Relaxed surfaces of Ru2B3 (P63/mmc)

Miller indices refer to the conventional cell with roughly a = 2.9 Å, c = 12.8 Å. A slab's termination, or an adsorbate's site, needn't be the most stable one. Unless it was free, the lattice is the bulk crystal's, which may come from another functional.

A (10-10) slab (72 B and 48 Ru atoms), relaxed in HSE06+D4 with the first 60 atoms held:
120
Lattice="8.7292 0 0 0 12.758 0 0 0 22.8196" pbc="T T F"
B 1.455 0.377 6.071
B 4.365 0.377 6.071
B 7.274 0.377 6.071
B 1.455 3.189 6.124
B 4.365 3.189 6.124
B 7.274 3.189 6.124
B 1.455 6.002 6.071
B 4.365 6.002 6.071
B 7.274 6.002 6.071
Ru 1.455 8.125 6.089
Ru 4.365 8.125 6.089
Ru 7.274 8.125 6.089
Ru 1.455 11.012 6.089
Ru 4.365 11.012 6.089
Ru 7.274 11.012 6.089
B 0 6.728 6.729
B 2.91 6.728 6.729
B 5.819 6.728 6.729
B 0 9.568 6.7
B 2.91 9.568 6.7
B 5.819 9.568 6.7
B 0 12.409 6.729
B 2.91 12.409 6.729
B 5.819 12.409 6.729
Ru 0 1.809 6.815
Ru 2.91 1.809 6.815
Ru 5.819 1.809 6.815
Ru 0 4.57 6.815
Ru 2.91 4.57 6.815
Ru 5.819 4.57 6.815
B 0 0.388 8.478
B 2.91 0.388 8.478
B 5.819 0.388 8.478
B 0 3.189 8.524
B 2.91 3.189 8.524
B 5.819 3.189 8.524
B 0 5.991 8.478
B 2.91 5.991 8.478
B 5.819 5.991 8.478
Ru 0 8.155 8.489
Ru 2.91 8.155 8.489
Ru 5.819 8.155 8.489
Ru 0 10.982 8.489
Ru 2.91 10.982 8.489
Ru 5.819 10.982 8.489
Ru 1.455 1.786 9.34
Ru 4.365 1.786 9.34
Ru 7.274 1.786 9.34
Ru 1.455 4.593 9.34
Ru 4.365 4.593 9.34
Ru 7.274 4.593 9.34
B 1.455 6.764 9.315
B 4.365 6.764 9.315
B 7.274 6.764 9.315
B 1.455 9.568 9.288
B 4.365 9.568 9.288
B 7.274 9.568 9.288
B 1.455 12.373 9.315
B 4.365 12.373 9.315
B 7.274 12.373 9.315
Ru 1.455 8.164 10.931
Ru 4.365 8.164 10.931
Ru 7.274 8.164 10.931
Ru 1.455 10.973 10.931
Ru 4.365 10.973 10.931
Ru 7.274 10.973 10.931
B 1.455 0.394 10.97
B 4.365 0.394 10.97
B 7.274 0.394 10.97
B 1.455 3.189 10.991
B 4.365 3.189 10.991
B 7.274 3.189 10.991
B 1.455 5.985 10.97
B 4.365 5.985 10.97
B 7.274 5.985 10.97
B 0 9.568 11.71
B 2.91 9.568 11.71
B 5.819 9.568 11.71
Ru 0 1.776 11.769
Ru 2.91 1.776 11.769
Ru 5.819 1.776 11.769
Ru 0 4.603 11.769
Ru 2.91 4.603 11.769
Ru 5.819 4.603 11.769
B 0 6.772 11.768
B 2.91 6.772 11.768
B 5.819 6.772 11.768
B 0 12.365 11.768
B 2.91 12.365 11.768
B 5.819 12.365 11.768
Ru 0 8.184 13.404
Ru 2.91 8.184 13.404
Ru 5.819 8.184 13.404
Ru 0 10.953 13.404
Ru 2.91 10.953 13.404
Ru 5.819 10.953 13.404
B 0 0.361 13.499
B 2.91 0.361 13.499
B 5.819 0.361 13.499
B 0 3.189 13.518
B 2.91 3.189 13.518
B 5.819 3.189 13.518
B 0 6.018 13.499
B 2.91 6.018 13.499
B 5.819 6.018 13.499
Ru 1.455 1.748 14.13
Ru 4.365 1.748 14.13
Ru 7.274 1.748 14.13
Ru 1.455 4.631 14.13
Ru 4.365 4.631 14.13
Ru 7.274 4.631 14.13
B 1.455 6.77 14.112
B 4.365 6.77 14.112
B 7.274 6.77 14.112
B 1.455 9.568 14.053
B 4.365 9.568 14.053
B 7.274 9.568 14.053
B 1.455 12.367 14.112
B 4.365 12.367 14.112
B 7.274 12.367 14.112

A (10-10) slab with H2O added as an adsorbate (72 B, 2 H, 1 O and 48 Ru atoms), relaxed in HSE06+D4 with the first 60 atoms held:
123
Lattice="8.7292 0 0 0 12.758 0 0 0 22.8196" pbc="T T F"
B 1.455 0.377 6.071
B 4.365 0.377 6.071
B 7.274 0.377 6.071
B 1.455 3.189 6.124
B 4.365 3.189 6.124
B 7.274 3.189 6.124
B 1.455 6.002 6.071
B 4.365 6.002 6.071
B 7.274 6.002 6.071
Ru 1.455 8.125 6.089
Ru 4.365 8.125 6.089
Ru 7.274 8.125 6.089
Ru 1.455 11.012 6.089
Ru 4.365 11.012 6.089
Ru 7.274 11.012 6.089
B 0 6.728 6.729
B 2.91 6.728 6.729
B 5.819 6.728 6.729
B 0 9.568 6.7
B 2.91 9.568 6.7
B 5.819 9.568 6.7
B 0 12.409 6.729
B 2.91 12.409 6.729
B 5.819 12.409 6.729
Ru 0 1.809 6.815
Ru 2.91 1.809 6.815
Ru 5.819 1.809 6.815
Ru 0 4.57 6.815
Ru 2.91 4.57 6.815
Ru 5.819 4.57 6.815
B 0 0.388 8.478
B 2.91 0.388 8.478
B 5.819 0.388 8.478
B 0 3.189 8.524
B 2.91 3.189 8.524
B 5.819 3.189 8.524
B 0 5.991 8.478
B 2.91 5.991 8.478
B 5.819 5.991 8.478
Ru 0 8.155 8.489
Ru 2.91 8.155 8.489
Ru 5.819 8.155 8.489
Ru 0 10.982 8.489
Ru 2.91 10.982 8.489
Ru 5.819 10.982 8.489
Ru 1.455 1.786 9.34
Ru 4.365 1.786 9.34
Ru 7.274 1.786 9.34
Ru 1.455 4.593 9.34
Ru 4.365 4.593 9.34
Ru 7.274 4.593 9.34
B 1.455 6.764 9.315
B 4.365 6.764 9.315
B 7.274 6.764 9.315
B 1.455 9.568 9.288
B 4.365 9.568 9.288
B 7.274 9.568 9.288
B 1.455 12.373 9.315
B 4.365 12.373 9.315
B 7.274 12.373 9.315
Ru 1.455 8.166 10.932
Ru 4.363 8.165 10.934
Ru 7.276 8.165 10.933
Ru 1.455 10.971 10.932
Ru 4.363 10.972 10.934
Ru 7.276 10.972 10.933
B 1.455 0.391 10.968
B 4.363 0.392 10.97
B 7.276 0.392 10.97
B 1.455 3.189 10.99
B 4.366 3.189 10.992
B 7.274 3.189 10.991
B 1.455 5.988 10.968
B 4.363 5.987 10.97
B 7.276 5.987 10.97
B 0.003 9.568 11.723
B 2.906 9.568 11.725
B 5.82 9.568 11.706
Ru 0.001 1.776 11.767
Ru 2.909 1.776 11.767
Ru 5.82 1.774 11.768
Ru 0.001 4.603 11.767
Ru 2.909 4.602 11.767
Ru 5.82 4.605 11.768
B 0.005 6.774 11.769
B 2.905 6.774 11.771
B 5.82 6.774 11.768
B 0.005 12.363 11.769
B 2.905 12.363 11.771
B 5.82 12.362 11.768
Ru 0.009 8.185 13.412
Ru 2.899 8.182 13.417
Ru 5.82 8.189 13.4
Ru 5.82 10.948 13.4
Ru 0.009 10.952 13.412
Ru 2.899 10.955 13.417
B 0.007 0.361 13.491
B 2.902 0.364 13.489
B 5.82 0.355 13.5
B 2.911 3.189 13.521
B 5.821 3.189 13.522
B 8.727 3.189 13.519
B 0.007 6.018 13.491
B 2.902 6.015 13.489
B 5.82 6.024 13.5
Ru 4.366 1.745 14.125
Ru 7.274 1.744 14.125
Ru 1.454 1.75 14.126
Ru 1.454 4.628 14.126
Ru 4.366 4.634 14.125
Ru 7.274 4.635 14.125
B 1.454 6.776 14.124
B 4.357 6.776 14.099
B 7.282 6.779 14.098
B 4.353 9.568 14.051
B 7.288 9.568 14.058
B 1.454 12.361 14.124
B 4.357 12.361 14.099
B 7.282 12.358 14.098
B 1.436 9.568 14.335
O 1.535 9.568 15.926
H 2.076 8.786 16.131
H 2.076 10.351 16.131

A (10-10) slab with H2O added as an adsorbate (72 B, 2 H, 1 O and 48 Ru atoms), relaxed in HSE06+D4 with the first 60 atoms held:
123
Lattice="8.7292 0 0 0 12.758 0 0 0 22.8196" pbc="T T F"
B 1.455 0.377 6.071
B 4.365 0.377 6.071
B 7.274 0.377 6.071
B 1.455 3.189 6.124
B 4.365 3.189 6.124
B 7.274 3.189 6.124
B 1.455 6.002 6.071
B 4.365 6.002 6.071
B 7.274 6.002 6.071
Ru 1.455 8.125 6.089
Ru 4.365 8.125 6.089
Ru 7.274 8.125 6.089
Ru 1.455 11.012 6.089
Ru 4.365 11.012 6.089
Ru 7.274 11.012 6.089
B 0 6.728 6.729
B 2.91 6.728 6.729
B 5.819 6.728 6.729
B 0 9.568 6.7
B 2.91 9.568 6.7
B 5.819 9.568 6.7
B 0 12.409 6.729
B 2.91 12.409 6.729
B 5.819 12.409 6.729
Ru 0 1.809 6.815
Ru 2.91 1.809 6.815
Ru 5.819 1.809 6.815
Ru 0 4.57 6.815
Ru 2.91 4.57 6.815
Ru 5.819 4.57 6.815
B 0 0.388 8.478
B 2.91 0.388 8.478
B 5.819 0.388 8.478
B 0 3.189 8.524
B 2.91 3.189 8.524
B 5.819 3.189 8.524
B 0 5.991 8.478
B 2.91 5.991 8.478
B 5.819 5.991 8.478
Ru 0 8.155 8.489
Ru 2.91 8.155 8.489
Ru 5.819 8.155 8.489
Ru 0 10.982 8.489
Ru 2.91 10.982 8.489
Ru 5.819 10.982 8.489
Ru 1.455 1.786 9.34
Ru 4.365 1.786 9.34
Ru 7.274 1.786 9.34
Ru 1.455 4.593 9.34
Ru 4.365 4.593 9.34
Ru 7.274 4.593 9.34
B 1.455 6.764 9.315
B 4.365 6.764 9.315
B 7.274 6.764 9.315
B 1.455 9.568 9.288
B 4.365 9.568 9.288
B 7.274 9.568 9.288
B 1.455 12.373 9.315
B 4.365 12.373 9.315
B 7.274 12.373 9.315
Ru 1.455 8.164 10.932
Ru 4.364 8.165 10.932
Ru 7.275 8.164 10.932
Ru 1.455 10.973 10.932
Ru 4.368 10.974 10.933
Ru 7.271 10.974 10.933
B 1.455 0.391 10.969
B 4.365 0.394 10.97
B 7.273 0.394 10.97
B 1.455 3.194 10.989
B 4.366 3.188 10.994
B 7.273 3.188 10.994
B 1.455 5.986 10.97
B 4.364 5.986 10.971
B 7.275 5.986 10.971
B 2.91 9.571 11.708
B 5.819 9.568 11.714
B 8.728 9.571 11.708
Ru 0.002 1.775 11.767
Ru 2.907 1.775 11.767
Ru 5.819 1.778 11.769
Ru 0.009 4.603 11.771
Ru 2.902 4.603 11.772
Ru 5.819 4.604 11.769
B 0.001 6.771 11.771
B 2.909 6.771 11.77
B 5.819 6.772 11.77
B 2.911 12.363 11.769
B 5.819 12.369 11.772
B 8.728 12.363 11.769
Ru 2.913 8.184 13.404
Ru 5.82 8.186 13.406
Ru 8.726 8.184 13.404
Ru 0 10.952 13.406
Ru 2.91 10.952 13.406
Ru 5.82 10.953 13.407
B 2.911 0.36 13.496
B 5.82 0.365 13.502
B 8.727 0.36 13.497
B 0.007 3.196 13.508
B 2.901 3.197 13.508
B 5.82 3.186 13.521
B 2.91 6.012 13.498
B 5.82 6.02 13.504
B 8.728 6.012 13.498
Ru 1.455 1.739 14.13
Ru 4.358 1.752 14.123
Ru 7.28 1.752 14.123
Ru 4.364 4.629 14.123
Ru 7.275 4.628 14.123
B 1.454 6.788 14.104
B 4.365 6.766 14.118
B 7.274 6.766 14.119
B 1.455 9.56 14.054
B 4.368 9.572 14.059
B 7.271 9.572 14.06
B 1.454 12.363 14.11
B 4.365 12.372 14.119
B 7.274 12.373 14.12
Ru 1.454 4.635 14.171
O 1.468 4.423 16.379
H 0.693 3.882 16.569
H 2.228 3.855 16.557

A (10-10) slab with NH3 added as an adsorbate (72 B, 3 H, 1 N and 48 Ru atoms), relaxed in HSE06+D4 with the first 60 atoms held:
124
Lattice="8.7292 0 0 0 12.758 0 0 0 22.8196" pbc="T T F"
B 1.455 0.377 6.071
B 4.365 0.377 6.071
B 7.274 0.377 6.071
B 1.455 3.189 6.124
B 4.365 3.189 6.124
B 7.274 3.189 6.124
B 1.455 6.002 6.071
B 4.365 6.002 6.071
B 7.274 6.002 6.071
Ru 1.455 8.125 6.089
Ru 4.365 8.125 6.089
Ru 7.274 8.125 6.089
Ru 1.455 11.012 6.089
Ru 4.365 11.012 6.089
Ru 7.274 11.012 6.089
B 0 6.728 6.729
B 2.91 6.728 6.729
B 5.819 6.728 6.729
B 0 9.568 6.7
B 2.91 9.568 6.7
B 5.819 9.568 6.7
B 0 12.409 6.729
B 2.91 12.409 6.729
B 5.819 12.409 6.729
Ru 0 1.809 6.815
Ru 2.91 1.809 6.815
Ru 5.819 1.809 6.815
Ru 0 4.57 6.815
Ru 2.91 4.57 6.815
Ru 5.819 4.57 6.815
B 0 0.388 8.478
B 2.91 0.388 8.478
B 5.819 0.388 8.478
B 0 3.189 8.524
B 2.91 3.189 8.524
B 5.819 3.189 8.524
B 0 5.991 8.478
B 2.91 5.991 8.478
B 5.819 5.991 8.478
Ru 0 8.155 8.489
Ru 2.91 8.155 8.489
Ru 5.819 8.155 8.489
Ru 0 10.982 8.489
Ru 2.91 10.982 8.489
Ru 5.819 10.982 8.489
Ru 1.455 1.786 9.34
Ru 4.365 1.786 9.34
Ru 7.274 1.786 9.34
Ru 1.455 4.593 9.34
Ru 4.365 4.593 9.34
Ru 7.274 4.593 9.34
B 1.455 6.764 9.315
B 4.365 6.764 9.315
B 7.274 6.764 9.315
B 1.455 9.568 9.288
B 4.365 9.568 9.288
B 7.274 9.568 9.288
B 1.455 12.373 9.315
B 4.365 12.373 9.315
B 7.274 12.373 9.315
Ru 1.455 8.166 10.932
Ru 4.363 8.165 10.933
Ru 7.277 8.165 10.934
Ru 1.455 10.971 10.932
Ru 4.363 10.972 10.933
Ru 7.277 10.972 10.934
B 1.455 0.39 10.968
B 4.362 0.391 10.97
B 7.277 0.391 10.97
B 1.455 3.189 10.99
B 4.365 3.189 10.991
B 7.274 3.189 10.991
B 1.455 5.989 10.968
B 4.362 5.988 10.97
B 7.277 5.988 10.97
B 0.004 9.568 11.728
B 2.906 9.568 11.726
B 5.819 9.568 11.705
Ru 0.001 1.776 11.767
Ru 2.909 1.776 11.766
Ru 5.819 1.774 11.767
Ru 0.001 4.603 11.767
Ru 2.909 4.603 11.766
Ru 5.819 4.605 11.767
B 0.005 6.775 11.771
B 2.905 6.775 11.77
B 5.819 6.775 11.767
B 0.005 12.362 11.771
B 2.905 12.362 11.77
B 5.819 12.362 11.767
Ru 0.011 8.184 13.416
Ru 2.899 8.183 13.414
Ru 5.819 8.19 13.398
Ru 5.819 10.947 13.398
Ru 0.011 10.953 13.416
Ru 2.899 10.954 13.414
B 0.008 0.361 13.489
B 2.901 0.362 13.489
B 5.819 0.353 13.5
B 2.912 3.189 13.521
B 5.819 3.189 13.522
B 8.726 3.189 13.521
B 0.008 6.017 13.489
B 2.901 6.017 13.489
B 5.819 6.026 13.5
B 7.288 9.568 14.049
Ru 4.365 1.744 14.123
Ru 7.273 1.744 14.123
Ru 1.455 1.751 14.124
Ru 1.455 4.628 14.124
Ru 4.365 4.635 14.123
Ru 7.273 4.635 14.123
B 1.454 6.778 14.123
B 4.356 6.779 14.097
B 7.282 6.779 14.096
B 4.348 9.568 14.053
B 1.454 12.359 14.123
B 4.356 12.358 14.097
B 7.282 12.358 14.096
B 1.451 9.568 14.383
N 1.467 9.568 15.975
H 1.957 8.741 16.306
H 0.521 9.568 16.344
H 1.957 10.396 16.306
